Relaxed structures from a DFT study of interstitial H in amorphous Ga-Zn oxide (Ga:Zn = 5:1)

They can include metastable forms and reference structures, such as a clean host or a free molecule. Learned potentials proposed many of the starting structures, and made any amorphous part.

A periodic cell (Ga60HO102Zn12, charge +1), relaxed in HSE06:
175
Lattice="12.8299 0 0 0 12.8299 0 0 0 12.8299" pbc="T T T"
Ga 5.459 3.618 0.109
O 10.025 4.484 0.087
O 11.74 6.544 0.141
O 9.49 8.649 0.109
O 0.052 4.01 0.395
Ga 5.56 6.922 0.398
O 3.177 3.285 0.573
Ga 11.168 8.251 0.608
O 3.754 0.662 0.729
O 0.043 11.45 0.679
Ga 0.244 2.236 0.844
O 4.855 5.23 0.814
O 11.446 1.425 0.905
Ga 8.488 3.984 0.929
O 4.17 7.941 0.98
Ga 7.2 1.228 1.088
Ga 3.815 11.773 1.099
Ga 11.525 5.006 1.238
Ga 3.046 5.069 1.176
O 5.561 11.111 1.204
Ga 8.841 11.359 1.23
O 8.833 2.186 1.28
O 5.926 2.489 1.467
Ga 8.377 8.287 1.483
O 2.886 10.249 1.523
Ga 11.541 12.458 1.45
O 6.86 7.222 1.631
O 1.296 7.962 1.708
Ga 3.166 1.907 1.828
Zn 0.924 9.934 1.829
O 7.613 12.593 2.09
O 1.359 1.688 2.232
O 7.985 9.948 2.197
O 11.317 8.725 2.375
O 10.322 11.422 2.417
O 9.152 6.937 2.542
Zn 10.262 2.106 2.627
O 7.93 4.482 2.551
O 11.108 3.826 2.707
Zn 3.876 8.831 2.653
O 2.256 5.214 2.813
Ga 6.578 11.037 2.83
O 12.105 6.096 2.879
Ga 1.073 6.681 3
Ga 7.417 6.172 3.15
Zn 6.34 3.435 3.194
O 12.019 0.479 3.261
O 3.805 2.528 3.405
Ga 10.653 7.382 3.476
O 0.014 10.458 3.495
O 4.495 12.417 3.52
Ga 10.991 10.213 3.658
O 5.393 9.809 3.756
Ga 0.835 0.998 3.948
O 5.951 5.146 3.943
O 9.463 1.128 4.19
O 6.419 1.789 4.225
Zn 2.388 3.79 4.155
O 2.799 9.804 4.215
Ga 11.437 4.747 4.284
Ga 4.664 1.202 4.366
O 4.28 7.416 4.401
Ga 7.761 0.605 4.558
O 7.319 7.368 4.615
O 10.096 8.849 4.611
Ga 4.182 11.011 4.636
O 7.19 11.676 4.551
O 1.397 7.191 4.716
Ga 10.977 0.293 4.791
Ga 1.214 10.745 4.769
O 1.799 12.48 4.802
O 1.152 2.535 4.866
O 10.49 6.206 4.957
Ga 4.722 5.756 5.088
Ga 5.807 8.48 5.082
O 10.883 11.372 5.303
O 0.115 4.801 5.452
Ga 2.758 8.329 5.455
O 10.713 3.474 5.579
O 3.555 4.44 5.639
Ga 8.618 8.336 5.59
O 12.243 1.001 5.9
Ga 12.564 2.951 6.019
O 3.963 1.452 6.085
O 7.149 9.34 6.095
O 1.31 9.732 6.27
Ga 1.134 6.089 6.384
O 4.449 8.886 6.418
Ga 7.27 11.308 6.408
O 4.152 11.485 6.39
O 7.494 0.412 6.48
Zn 2.705 12.819 6.616
Ga 4.253 3.124 6.713
Ga 10.938 6.657 6.683
O 5.375 6.146 6.891
O 2.594 7.161 6.907
O 6.145 3.286 6.963
O 12.597 7.284 7.014
Ga 9.697 3.971 7.068
O 9.499 7.711 7.13
Ga 10.543 11.235 7.119
O 8.841 10.67 7.219
O 8.352 5.293 7.434
Ga 7.258 1.862 7.529
Ga 0.211 8.973 7.489
Ga 6.598 4.996 7.635
Ga 12.529 0.761 7.848
O 12.537 2.638 7.831
Ga 4.63 10.24 7.816
O 8.95 2.502 7.882
O 1.27 4.972 7.944
O 10.84 5.211 7.862
Ga 4.175 7.265 7.866
O 1.231 12.47 7.915
O 11.496 9.889 7.991
O 10.874 12.79 8.015
O 6.387 10.826 8.057
Ga 7.781 9.603 8.428
O 3.863 3.396 8.517
Zn 12.436 4.376 8.717
Ga 9.022 6.692 8.768
O 7.479 7.813 8.955
O 4.632 8.68 8.952
O 1.239 9.227 8.984
Ga 1.667 11.006 9.028
Zn 9.83 1.203 9.145
Ga 2.634 4.723 9.11
O 3.503 11.242 9.054
O 6.408 1.622 9.205
O 3.465 6.321 9.367
O 6.325 4.62 9.46
Ga 5.325 3.074 9.631
O 10.539 7.559 9.64
Ga 10.606 9.371 9.569
O 8.895 9.971 9.85
O 12.552 0.991 9.892
Zn 2.19 7.727 9.959
O 8.739 12.721 10.076
H 12.063 1.745 10.254
O 8.975 5.378 10.291
Zn 5.939 8.127 10.274
O 2.981 0.881 10.52
Ga 7.098 0.505 10.565
O 11.92 4.665 10.597
Ga 3.985 12.134 10.609
O 2.013 3.875 10.667
O 1.039 11.501 10.737
O 10.159 2.346 10.766
Ga 1.175 0.491 10.875
Ga 7.258 5.299 10.946
O 0.718 6.673 10.876
Zn 11.625 6.701 10.91
O 11.105 10.618 10.853
O 5.8 12.097 10.899
Ga 10.213 4.135 11.081
Ga 9.339 11.315 11.173
O 4.737 2.953 11.349
O 6.244 6.674 11.529
Ga 2.906 2.491 11.659
Ga 0.793 4.903 11.675
O 2.385 8.595 11.672
O 5.495 9.218 11.834
Ga 12.639 10.655 11.865
O 7.511 1.255 12.136
O 3.652 11.169 12.109
O 1.25 1.678 12.234
Ga 6.171 10.836 12.283
Zn 9.69 1.354 12.387
O 7.199 4.17 12.4
O 12.609 8.918 12.448
O 7.965 10.975 12.396
Ga 3.727 9.328 12.592
Ga 1.198 7.572 12.659
O 1.968 5.859 12.827
O 10.052 12.261 12.815

A periodic cell (Ga60HO102Zn12, charge +1), relaxed in r2SCAN:
175
Lattice="12.8299 0 0 0 12.8299 0 0 0 12.8299" pbc="T T T"
O 9.514 8.493 0.027
Ga 5.477 3.663 0.116
Ga 1.176 7.606 0.129
O 10.066 4.711 0.179
O 12.182 6.62 0.246
O 0.112 4.02 0.414
Ga 5.519 6.949 0.396
Ga 11.2 8.196 0.545
O 3.125 3.288 0.583
O 0.076 11.666 0.644
O 3.779 0.696 0.665
Ga 0.273 2.231 0.834
O 4.799 5.258 0.804
O 11.421 1.514 0.905
O 4.144 8 0.939
Ga 8.532 4.089 0.989
Ga 3.787 11.794 1.049
Ga 7.222 1.288 1.072
Ga 2.973 5.067 1.121
O 5.543 11.136 1.171
Ga 8.831 11.404 1.206
O 8.852 2.268 1.261
Ga 11.649 5.059 1.286
Ga 8.392 8.273 1.436
Ga 11.511 12.542 1.434
O 5.913 2.514 1.47
O 2.797 10.319 1.497
O 6.855 7.222 1.597
Ga 3.203 1.901 1.831
Zn 0.846 10.058 1.765
O 1.517 7.994 1.951
O 7.994 9.949 2.144
O 7.607 12.625 2.052
O 1.385 1.666 2.229
O 11.264 8.731 2.335
O 10.312 11.462 2.387
O 9.132 6.93 2.536
Zn 10.269 2.14 2.627
O 7.931 4.489 2.622
Zn 3.544 8.76 2.606
O 11.134 3.847 2.734
O 2.204 5.185 2.786
Ga 6.566 11.024 2.796
O 12.102 6.127 2.932
Ga 7.384 6.196 3.147
Ga 1.068 6.647 3.107
Zn 6.301 3.454 3.203
O 11.995 0.522 3.269
O 3.809 2.556 3.41
Ga 10.618 7.414 3.468
O 12.81 10.472 3.467
O 4.439 12.475 3.493
Ga 10.958 10.233 3.626
O 5.354 9.832 3.704
Ga 0.837 1.003 3.925
O 5.888 5.179 3.893
Zn 2.372 3.767 4.147
O 9.455 1.161 4.178
O 6.404 1.815 4.235
O 2.761 9.805 4.218
Ga 11.395 4.758 4.319
Ga 4.649 1.23 4.4
O 4.194 7.42 4.398
Ga 7.751 0.631 4.548
O 7.188 11.7 4.511
O 7.274 7.399 4.593
O 10.06 8.884 4.595
Ga 4.159 11.028 4.568
Ga 10.956 0.308 4.803
O 1.345 7.192 4.807
Ga 1.175 10.742 4.759
O 1.764 12.477 4.807
O 1.11 2.539 4.869
O 10.458 6.239 4.957
Ga 5.743 8.505 5.015
Ga 4.686 5.765 5.08
O 10.891 11.38 5.303
O 0.082 4.803 5.467
Ga 2.729 8.35 5.518
O 3.512 4.453 5.628
Ga 8.558 8.404 5.567
O 10.673 3.512 5.652
O 12.182 1.031 5.954
Ga 12.502 2.942 6.027
O 7.07 9.392 6.038
O 3.925 1.486 6.112
O 1.28 9.691 6.251
O 4.195 11.491 6.34
Ga 1.13 6.067 6.372
O 4.417 8.872 6.425
Ga 7.237 11.322 6.383
O 7.491 0.428 6.477
Zn 2.731 12.805 6.601
Ga 10.884 6.718 6.663
Ga 4.179 3.168 6.778
O 5.372 6.156 6.868
O 6.109 3.296 6.97
O 2.545 7.155 6.987
O 9.449 7.779 7.097
Ga 10.54 11.226 7.129
Ga 9.708 4.025 7.174
O 12.586 7.213 7.187
O 8.829 10.661 7.172
Ga 7.245 1.883 7.533
O 8.333 5.323 7.455
Ga 0.226 8.961 7.524
Ga 6.575 5 7.643
H 0.867 3.959 7.825
O 1.431 4.776 7.792
Ga 4.642 10.25 7.797
O 1.244 12.384 7.83
Ga 12.572 0.709 7.87
O 8.95 2.519 7.924
O 12.686 2.68 7.863
O 10.819 5.333 7.932
Ga 4.186 7.262 7.868
O 11.517 9.89 8.008
O 10.874 12.777 8.041
O 6.396 10.849 8.075
Ga 7.808 9.643 8.444
O 3.808 3.449 8.575
Ga 9.02 6.733 8.763
O 7.475 7.857 8.96
O 4.595 8.706 8.956
O 1.277 9.207 9.004
Ga 1.691 10.991 9.015
O 3.525 11.268 9.021
Zn 9.842 1.212 9.158
O 6.386 1.631 9.207
Ga 2.534 4.848 9.297
Zn 12.093 6.185 9.315
O 3.6 6.313 9.4
O 6.324 4.615 9.47
Ga 5.28 3.088 9.637
O 10.64 7.497 9.551
Ga 10.668 9.303 9.613
O 12.602 1.03 9.808
Zn 12.215 2.875 9.81
O 8.97 9.982 9.833
Zn 2.274 7.727 9.991
O 8.757 12.744 10.082
O 0.973 6.231 10.174
Zn 5.924 8.141 10.244
O 8.923 5.473 10.313
O 2.991 0.885 10.495
Ga 7.102 0.536 10.564
O 11.912 4.574 10.627
Ga 3.998 12.151 10.587
O 1.935 3.771 10.708
O 1.054 11.49 10.711
Ga 1.157 0.494 10.822
O 10.153 2.524 10.751
O 11.139 10.532 10.935
O 5.81 12.121 10.922
Ga 7.209 5.337 10.953
Ga 10.153 4.352 11.172
Ga 9.38 11.325 11.162
O 4.742 2.967 11.379
O 6.178 6.703 11.517
Ga 0.736 4.974 11.64
Ga 2.911 2.439 11.69
O 2.258 8.53 11.729
O 5.455 9.255 11.774
Ga 12.684 10.725 11.904
O 7.548 1.315 12.117
O 3.583 11.17 12.064
O 1.245 1.618 12.239
Zn 9.708 1.438 12.35
Ga 6.191 10.834 12.275
O 7.229 4.245 12.449
O 7.996 10.934 12.371
Ga 3.679 9.339 12.518
O 1.983 5.932 12.701
O 12.746 9.102 12.786
O 10.043 12.329 12.781

A periodic cell (Ga60HO102Zn12, charge +1), relaxed in HSE06:
175
Lattice="12.8299 0 0 0 12.8299 0 0 0 12.8299" pbc="T T T"
O 9.52 8.477 0.046
Ga 5.476 3.661 0.116
Ga 1.177 7.601 0.135
O 10.063 4.707 0.179
O 12.182 6.621 0.256
O 0.101 4.015 0.408
Ga 5.521 6.937 0.402
O 3.121 3.276 0.58
Ga 11.206 8.193 0.556
O 0.058 11.662 0.636
O 3.775 0.68 0.681
Ga 0.265 2.227 0.823
O 4.784 5.253 0.792
O 11.419 1.506 0.908
O 4.169 8.019 0.93
Ga 8.529 4.09 0.986
Ga 3.788 11.78 1.042
Ga 7.227 1.293 1.074
Ga 2.963 5.051 1.118
O 5.543 11.132 1.17
Ga 8.826 11.403 1.205
O 8.852 2.274 1.262
Ga 11.648 5.055 1.286
Ga 8.391 8.272 1.444
Ga 11.5 12.537 1.43
O 5.925 2.522 1.469
O 2.787 10.324 1.498
O 6.862 7.21 1.594
Ga 3.183 1.888 1.825
Zn 0.839 10.064 1.759
O 1.527 7.979 1.95
O 7.601 12.62 2.035
O 7.986 9.952 2.137
O 1.369 1.655 2.216
O 11.271 8.727 2.342
O 10.312 11.451 2.38
Zn 10.268 2.147 2.632
O 7.936 4.5 2.617
O 9.126 6.945 2.556
Zn 3.532 8.768 2.59
O 11.13 3.858 2.739
O 2.201 5.173 2.78
Ga 6.566 11.029 2.798
O 12.106 6.127 2.93
Ga 1.072 6.636 3.105
Zn 6.323 3.456 3.207
Ga 7.383 6.199 3.151
O 11.983 0.522 3.27
O 3.793 2.533 3.402
Ga 10.621 7.416 3.471
O 12.81 10.472 3.467
O 4.443 12.47 3.518
Ga 10.961 10.234 3.626
O 5.364 9.838 3.713
Ga 0.826 1.002 3.914
O 5.899 5.179 3.902
O 9.451 1.161 4.188
O 6.402 1.82 4.242
Zn 2.38 3.757 4.154
O 2.77 9.805 4.221
Ga 11.404 4.766 4.321
Ga 4.649 1.23 4.398
O 4.207 7.415 4.408
O 7.188 11.716 4.513
Ga 7.749 0.643 4.57
O 7.27 7.398 4.6
O 10.058 8.888 4.59
Ga 4.169 11.021 4.581
Ga 1.183 10.739 4.748
Ga 10.955 0.31 4.805
O 1.082 2.543 4.845
O 1.361 7.18 4.8
O 1.745 12.479 4.803
O 10.48 6.248 4.959
Ga 5.747 8.509 5.017
Ga 4.699 5.764 5.087
O 10.886 11.386 5.303
O 0.086 4.804 5.469
Ga 2.739 8.344 5.509
O 3.537 4.44 5.623
Ga 8.56 8.4 5.559
O 10.678 3.527 5.66
O 12.168 1.038 5.962
Ga 12.5 2.944 6.027
O 7.084 9.4 6.025
O 3.926 1.491 6.108
O 1.27 9.682 6.231
O 4.18 11.481 6.349
Ga 1.123 6.078 6.371
O 4.423 8.875 6.418
Ga 7.247 11.323 6.377
O 7.485 0.434 6.486
Zn 2.727 12.805 6.589
Ga 10.884 6.723 6.667
Ga 4.191 3.163 6.782
O 5.37 6.147 6.879
O 6.114 3.295 6.989
O 2.549 7.156 6.976
O 9.442 7.772 7.087
Ga 10.545 11.229 7.128
Ga 9.705 4.03 7.175
O 12.584 7.223 7.176
O 8.833 10.673 7.174
Ga 7.249 1.885 7.546
O 8.331 5.322 7.469
Ga 0.226 8.969 7.515
Ga 6.574 4.999 7.654
H 0.874 3.966 7.814
O 1.433 4.782 7.792
Ga 4.645 10.245 7.796
O 1.248 12.386 7.836
Ga 12.579 0.711 7.869
O 8.953 2.52 7.92
O 12.705 2.681 7.855
O 10.813 5.338 7.93
Ga 4.181 7.259 7.865
O 11.515 9.89 8.005
O 10.886 12.775 8.043
O 6.399 10.842 8.059
Ga 7.815 9.651 8.436
O 3.818 3.449 8.576
Ga 9.017 6.738 8.763
O 4.61 8.697 8.939
O 7.49 7.872 8.962
O 1.277 9.219 8.989
Ga 1.696 10.997 9.02
O 3.529 11.257 9.034
Zn 9.843 1.205 9.157
O 6.394 1.64 9.219
Ga 2.54 4.839 9.288
Zn 12.071 6.185 9.331
O 3.578 6.317 9.391
O 6.324 4.62 9.48
O 10.628 7.507 9.54
Ga 5.286 3.093 9.643
Ga 10.663 9.31 9.605
O 12.617 1.038 9.801
Zn 12.228 2.881 9.799
O 8.973 9.996 9.822
Zn 2.245 7.721 9.991
O 8.755 12.749 10.098
O 0.951 6.233 10.184
Zn 5.933 8.143 10.242
O 8.923 5.473 10.319
O 2.992 0.878 10.507
Ga 7.102 0.54 10.574
O 11.907 4.569 10.631
Ga 4.001 12.147 10.593
O 1.936 3.778 10.704
O 1.044 11.492 10.711
Ga 1.159 0.493 10.82
O 10.155 2.525 10.751
O 11.134 10.522 10.938
O 5.808 12.132 10.936
Ga 7.212 5.342 10.96
Ga 10.151 4.346 11.175
Ga 9.378 11.323 11.163
O 4.737 2.972 11.38
O 6.183 6.707 11.524
Ga 0.732 4.974 11.637
Ga 2.907 2.444 11.683
O 2.264 8.513 11.735
O 5.455 9.274 11.75
Ga 12.677 10.72 11.902
O 7.547 1.319 12.122
O 3.581 11.161 12.063
O 1.243 1.623 12.231
Ga 6.196 10.836 12.279
Zn 9.705 1.437 12.35
O 7.999 10.928 12.37
O 7.223 4.251 12.452
Ga 3.689 9.331 12.498
O 1.969 5.922 12.71
O 12.749 9.101 12.79
O 10.036 12.325 12.782

A periodic cell (Ga60HO102Zn12, charge +1), relaxed in r2SCAN:
175
Lattice="12.8299 0 0 0 12.8299 0 0 0 12.8299" pbc="T T T"
O 9.499 8.477 0.024
Ga 5.458 3.668 0.1
Ga 1.173 7.618 0.123
O 10.052 4.701 0.17
O 12.177 6.603 0.225
O 0.093 4.024 0.423
Ga 5.504 6.952 0.395
Ga 11.187 8.182 0.537
O 3.075 3.296 0.565
O 3.769 0.704 0.652
O 0.049 11.656 0.653
Ga 0.244 2.231 0.833
O 4.78 5.259 0.798
O 11.393 1.518 0.932
O 4.126 8.002 0.94
Ga 8.513 4.086 0.976
Ga 3.769 11.804 1.045
Ga 7.167 1.285 1.095
Ga 2.956 5.073 1.117
O 5.524 11.144 1.169
Ga 8.811 11.406 1.215
O 8.804 2.264 1.278
Ga 11.617 5.053 1.288
Ga 8.377 8.276 1.434
Ga 11.49 12.542 1.448
O 5.865 2.526 1.47
O 2.784 10.325 1.498
O 6.836 7.23 1.599
Ga 3.191 1.911 1.815
Zn 0.831 10.056 1.772
O 1.499 8.003 1.942
O 7.976 9.95 2.149
O 7.584 12.624 2.069
O 1.373 1.646 2.205
O 11.252 8.732 2.325
O 10.29 11.465 2.403
O 9.117 6.935 2.538
Zn 10.233 2.151 2.632
O 7.906 4.499 2.605
Zn 3.548 8.775 2.609
O 11.108 3.853 2.742
O 2.191 5.198 2.781
Ga 6.548 11.031 2.799
O 12.088 6.131 2.922
Ga 7.37 6.204 3.146
Ga 1.052 6.657 3.101
Zn 6.28 3.468 3.194
O 11.99 0.503 3.279
O 3.785 2.566 3.399
Ga 10.606 7.419 3.463
O 12.794 10.465 3.475
O 4.419 12.487 3.491
Ga 10.944 10.239 3.635
O 5.337 9.842 3.706
Ga 0.837 0.993 3.898
O 5.879 5.189 3.901
Zn 2.356 3.78 4.145
O 9.44 1.168 4.183
O 6.387 1.824 4.221
O 2.747 9.818 4.218
Ga 11.393 4.767 4.322
Ga 4.63 1.244 4.393
O 4.185 7.432 4.4
O 7.166 11.71 4.52
Ga 7.733 0.641 4.552
O 7.262 7.41 4.593
O 10.051 8.887 4.594
Ga 4.143 11.043 4.572
Ga 10.943 0.315 4.808
O 1.093 2.534 4.832
O 1.333 7.218 4.796
Ga 1.159 10.749 4.765
O 1.751 12.481 4.81
O 10.456 6.246 4.956
Ga 5.735 8.518 5.019
Ga 4.674 5.777 5.082
O 10.879 11.39 5.32
O 0.102 4.81 5.44
Ga 2.723 8.367 5.516
O 3.506 4.457 5.623
Ga 8.548 8.412 5.567
O 10.687 3.525 5.667
O 12.147 1.046 5.973
Ga 12.515 2.944 6.006
O 7.064 9.402 6.043
O 3.908 1.499 6.107
O 1.271 9.708 6.261
O 4.176 11.503 6.344
Ga 1.115 6.098 6.356
O 4.411 8.887 6.425
Ga 7.226 11.339 6.39
O 7.475 0.445 6.48
Zn 2.714 12.819 6.605
Ga 10.866 6.729 6.664
Ga 4.176 3.177 6.778
O 5.357 6.162 6.873
O 6.104 3.301 6.984
O 2.537 7.175 6.982
O 9.432 7.787 7.099
Ga 9.706 4.028 7.185
O 12.569 7.232 7.173
O 8.816 10.681 7.182
Ga 10.524 11.258 7.151
O 8.329 5.33 7.458
Ga 0.202 8.978 7.522
Ga 7.258 1.893 7.553
Ga 6.569 5.01 7.643
H 0.948 3.962 7.737
O 0.012 2.678 7.816
O 1.431 4.829 7.781
Ga 4.627 10.26 7.799
O 1.23 12.391 7.836
Ga 12.566 0.724 7.873
O 8.962 2.522 7.938
O 10.825 5.337 7.925
Ga 4.174 7.272 7.87
O 11.498 9.906 8.016
O 6.379 10.858 8.076
O 10.872 12.795 8.083
Ga 7.79 9.649 8.441
O 3.787 3.465 8.574
Ga 9.002 6.74 8.772
O 7.455 7.86 8.957
O 4.581 8.713 8.957
O 1.254 9.212 9.004
Ga 1.672 10.994 9.012
O 3.505 11.27 9.024
Zn 9.89 1.252 9.243
O 6.373 1.644 9.216
Ga 2.516 4.867 9.294
Zn 12.065 6.19 9.317
O 3.579 6.328 9.411
O 6.31 4.631 9.47
O 10.622 7.506 9.549
Ga 5.267 3.103 9.63
Ga 10.645 9.313 9.614
O 12.594 1.102 9.806
Zn 12.613 2.998 9.756
O 8.944 9.98 9.837
Zn 2.25 7.743 9.987
O 8.741 12.748 10.089
O 0.942 6.249 10.182
Zn 5.91 8.146 10.248
O 8.923 5.469 10.31
O 2.958 0.887 10.492
Ga 7.087 0.537 10.565
O 1.814 3.743 10.649
O 11.898 4.552 10.613
Ga 3.979 12.159 10.587
O 1.01 11.49 10.704
Ga 1.12 0.484 10.822
O 10.008 2.501 10.815
O 11.109 10.538 10.942
O 5.792 12.113 10.906
Ga 7.21 5.343 10.951
Ga 10.143 4.299 11.155
Ga 9.352 11.329 11.165
O 4.684 3.007 11.362
O 6.175 6.707 11.52
Ga 2.867 2.443 11.677
Ga 0.672 5.024 11.666
O 2.25 8.541 11.725
O 5.439 9.261 11.777
Ga 12.654 10.722 11.911
O 7.473 1.289 12.144
O 3.555 11.178 12.062
O 1.211 1.616 12.234
Ga 6.175 10.843 12.273
Zn 9.648 1.427 12.387
O 7.207 4.238 12.438
O 7.979 10.926 12.38
Ga 3.667 9.348 12.521
O 1.977 5.937 12.684
O 12.726 9.091 12.77
O 10.019 12.328 12.799

A periodic cell (Ga60HO102Zn12, charge +1), relaxed in HSE06:
175
Lattice="12.8299 0 0 0 12.8299 0 0 0 12.8299" pbc="T T T"
O 9.505 8.46 0.042
Ga 5.457 3.666 0.101
Ga 1.173 7.612 0.129
O 10.049 4.698 0.171
O 12.176 6.603 0.234
O 0.082 4.018 0.418
Ga 5.506 6.94 0.4
Ga 11.193 8.18 0.548
O 3.071 3.282 0.561
O 0.03 11.653 0.645
O 3.765 0.688 0.668
Ga 0.236 2.225 0.822
O 4.764 5.254 0.784
O 11.391 1.51 0.937
O 4.151 8.021 0.929
Ga 8.51 4.087 0.974
Ga 3.769 11.788 1.038
Ga 7.171 1.289 1.098
Ga 2.945 5.056 1.112
O 5.523 11.138 1.168
Ga 8.806 11.405 1.215
O 8.802 2.269 1.281
Ga 11.616 5.049 1.29
Ga 8.375 8.276 1.442
Ga 11.479 12.537 1.446
O 5.877 2.535 1.47
O 2.772 10.33 1.5
O 6.843 7.218 1.596
Ga 3.169 1.897 1.81
Zn 0.823 10.06 1.766
O 1.509 7.987 1.941
O 7.967 9.952 2.142
O 7.575 12.618 2.053
O 1.358 1.633 2.192
O 11.258 8.727 2.331
O 10.288 11.454 2.397
Zn 10.231 2.158 2.638
O 7.913 4.51 2.601
O 9.11 6.95 2.557
Zn 3.537 8.785 2.592
O 11.103 3.863 2.748
O 2.187 5.186 2.773
Ga 6.548 11.036 2.801
O 12.091 6.131 2.919
Ga 1.056 6.646 3.099
Zn 6.305 3.47 3.2
Ga 7.37 6.207 3.151
O 11.978 0.502 3.28
O 3.768 2.54 3.391
Ga 10.608 7.422 3.466
O 12.794 10.464 3.476
O 4.425 12.48 3.515
Ga 10.947 10.241 3.637
O 5.346 9.848 3.714
Ga 0.824 0.994 3.889
O 5.891 5.189 3.909
Zn 2.368 3.77 4.149
O 9.436 1.167 4.193
O 6.384 1.828 4.23
O 2.757 9.819 4.222
Ga 11.399 4.774 4.324
Ga 4.63 1.243 4.391
O 4.199 7.427 4.41
O 7.164 11.726 4.522
Ga 7.73 0.653 4.574
O 7.259 7.409 4.601
O 10.049 8.892 4.589
Ga 4.154 11.036 4.585
Ga 10.941 0.318 4.811
O 1.062 2.543 4.802
O 1.351 7.206 4.788
Ga 1.168 10.746 4.755
O 1.732 12.485 4.806
O 10.473 6.255 4.956
Ga 5.74 8.522 5.02
Ga 4.688 5.776 5.09
O 10.873 11.396 5.322
O 0.101 4.815 5.447
Ga 2.734 8.361 5.507
O 3.531 4.444 5.617
Ga 8.55 8.409 5.559
O 10.688 3.54 5.674
O 12.136 1.055 5.979
Ga 12.511 2.947 6.004
O 7.079 9.411 6.03
O 3.908 1.504 6.102
O 1.261 9.7 6.241
Ga 1.109 6.11 6.355
O 4.418 8.89 6.417
Ga 7.236 11.338 6.385
O 4.162 11.494 6.353
O 7.471 0.45 6.49
Zn 2.711 12.818 6.593
Ga 10.867 6.733 6.666
Ga 4.188 3.172 6.781
O 5.355 6.153 6.885
O 6.109 3.299 7.003
O 2.541 7.178 6.971
O 9.427 7.78 7.089
Ga 9.703 4.034 7.187
O 12.567 7.244 7.159
O 8.82 10.693 7.185
Ga 10.528 11.264 7.151
O 8.327 5.329 7.471
Ga 0.202 8.987 7.512
Ga 7.262 1.894 7.566
H 0.953 3.972 7.723
Ga 6.569 5.008 7.655
O 0.031 2.681 7.805
O 1.438 4.832 7.774
Ga 4.631 10.255 7.798
O 1.233 12.393 7.842
Ga 12.573 0.729 7.871
O 8.964 2.526 7.935
O 10.817 5.345 7.924
Ga 4.168 7.27 7.866
O 11.496 9.908 8.014
O 6.383 10.851 8.06
O 10.884 12.796 8.084
Ga 7.798 9.658 8.434
O 3.799 3.466 8.575
Ga 9 6.744 8.77
O 4.599 8.704 8.94
O 7.472 7.875 8.96
O 1.255 9.223 8.988
Ga 1.676 11 9.017
O 3.508 11.259 9.036
Zn 9.887 1.25 9.244
O 6.382 1.653 9.228
Ga 2.522 4.86 9.282
Zn 12.039 6.188 9.336
O 3.556 6.333 9.401
O 6.311 4.635 9.48
O 10.611 7.517 9.539
Ga 5.274 3.108 9.638
Ga 10.64 9.321 9.607
Zn 12.651 3.006 9.745
O 12.613 1.112 9.796
O 8.948 9.996 9.828
Zn 2.218 7.737 9.986
O 8.739 12.753 10.105
O 0.92 6.246 10.19
Zn 5.921 8.147 10.245
O 8.925 5.47 10.316
O 2.959 0.878 10.505
Ga 7.086 0.54 10.576
O 1.815 3.747 10.641
O 11.894 4.541 10.615
Ga 3.982 12.152 10.592
O 1 11.492 10.704
Ga 1.122 0.483 10.82
O 10 2.501 10.821
O 11.104 10.529 10.947
O 5.79 12.123 10.92
Ga 7.215 5.348 10.958
Ga 10.142 4.292 11.158
Ga 9.35 11.328 11.168
O 4.679 3.012 11.363
O 6.182 6.712 11.527
Ga 2.864 2.444 11.671
Ga 0.665 5.023 11.664
O 2.254 8.522 11.731
O 5.439 9.279 11.752
Ga 12.647 10.717 11.909
O 3.553 11.168 12.06
O 7.467 1.291 12.15
O 1.208 1.621 12.225
Ga 6.179 10.844 12.276
Zn 9.641 1.424 12.39
O 7.202 4.245 12.442
O 7.981 10.919 12.379
Ga 3.678 9.338 12.498
O 1.962 5.926 12.691
O 12.729 9.09 12.775
O 10.011 12.324 12.802
